Relaxed crystal structures

UPt2In7 (I4/mmm), relaxed in r2SCAN:
{"group": "I4/mmm", "cell": {"a": 4.614, "c": 21.654}, "sites": [["U", "2a", 0, 0, 0], ["Pt", "4e", 0, 0, 0.174], ["In", "2b", 0, 0, 0.5], ["In", "4d", 0, 0.5, 0.25], ["In", "8g", 0, 0.5, 0.1062]]}

Pt2MnGa (I4/mmm), relaxed in PBE:
{"group": "I4/mmm", "cell": {"a": 4.02, "c": 7.363}, "sites": [["Ga", "2a", 0, 0, 0], ["Mn", "2b", 0, 0, 0.5], ["Pt", "4d", 0, 0.5, 0.25]]}

PtCu3Zn4 (I4/mmm), relaxed in r2SCAN:
{"group": "I4/mmm", "cell": {"a": 3.921, "c": 13.474}, "sites": [["Pt", "2a", 0, 0, 0], ["Cu", "2b", 0, 0, 0.5], ["Cu", "4e", 0, 0, 0.248], ["Zn", "8g", 0, 0.5, 0.1289]]}

PtCu2Zn5 (I4/mmm), relaxed in r2SCAN:
{"group": "I4/mmm", "cell": {"a": 3.879, "c": 14.053}, "sites": [["Pt", "2a", 0, 0, 0], ["Zn", "2b", 0, 0, 0.5], ["Cu", "4e", 0, 0, 0.2495], ["Zn", "8g", 0, 0.5, 0.1321]]}

RhPt3Zn4 (I4/mmm), relaxed in r2SCAN:
{"group": "I4/mmm", "cell": {"a": 4.286, "c": 12.063}, "sites": [["Rh", "2a", 0, 0, 0], ["Pt", "2b", 0, 0, 0.5], ["Pt", "4e", 0, 0, 0.249], ["Zn", "8g", 0, 0.5, 0.1229]]}

RhPtCu2Zn4 (I4/mmm), relaxed in r2SCAN:
{"group": "I4/mmm", "cell": {"a": 4.142, "c": 12.211}, "sites": [["Pt", "2a", 0, 0, 0], ["Rh", "2b", 0, 0, 0.5], ["Cu", "4e", 0, 0, 0.2517], ["Zn", "8g", 0, 0.5, 0.1296]]}

RhPtCu2Zn4 (I4/mmm), relaxed in r2SCAN:
{"group": "I4/mmm", "cell": {"a": 6.002, "c": 5.869}, "sites": [["Pt", "2a", 0, 0, 0], ["Rh", "2b", 0, 0, 0.5], ["Cu", "4c", 0, 0.5, 0], ["Zn", "8f", 0.25, 0.25, 0.25]]}

Ni2RhPtZn4 (I4/mmm), relaxed in r2SCAN:
{"group": "I4/mmm", "cell": {"a": 4.174, "c": 11.586}, "sites": [["Pt", "2a", 0, 0, 0], ["Rh", "2b", 0, 0, 0.5], ["Ni", "4e", 0, 0, 0.2495], ["Zn", "8g", 0, 0.5, 0.1332]]}

Ni3PtZn4 (I4/mmm), relaxed in r2SCAN:
{"group": "I4/mmm", "cell": {"a": 3.852, "c": 13.236}, "sites": [["Pt", "2a", 0, 0, 0], ["Ni", "2b", 0, 0, 0.5], ["Ni", "4e", 0, 0, 0.2499], ["Zn", "8g", 0, 0.5, 0.1309]]}

Ni2PtZn5 (I4/mmm), relaxed in r2SCAN:
{"group": "I4/mmm", "cell": {"a": 3.773, "c": 14.374}, "sites": [["Pt", "2a", 0, 0, 0], ["Zn", "2b", 0, 0, 0.5], ["Ni", "4e", 0, 0, 0.249], ["Zn", "8g", 0, 0.5, 0.1366]]}

IrPt3Zn4 (I4/mmm), relaxed in r2SCAN:
{"group": "I4/mmm", "cell": {"a": 4.296, "c": 12.062}, "sites": [["Ir", "2a", 0, 0, 0], ["Pt", "2b", 0, 0, 0.5], ["Pt", "4e", 0, 0, 0.2477], ["Zn", "8g", 0, 0.5, 0.1235]]}

RhPd2PtZn4 (I4/mmm), relaxed in r2SCAN:
{"group": "I4/mmm", "cell": {"a": 4.272, "c": 12.052}, "sites": [["Rh", "2a", 0, 0, 0], ["Pt", "2b", 0, 0, 0.5], ["Pd", "4e", 0, 0, 0.2498], ["Zn", "8g", 0, 0.5, 0.1236]]}
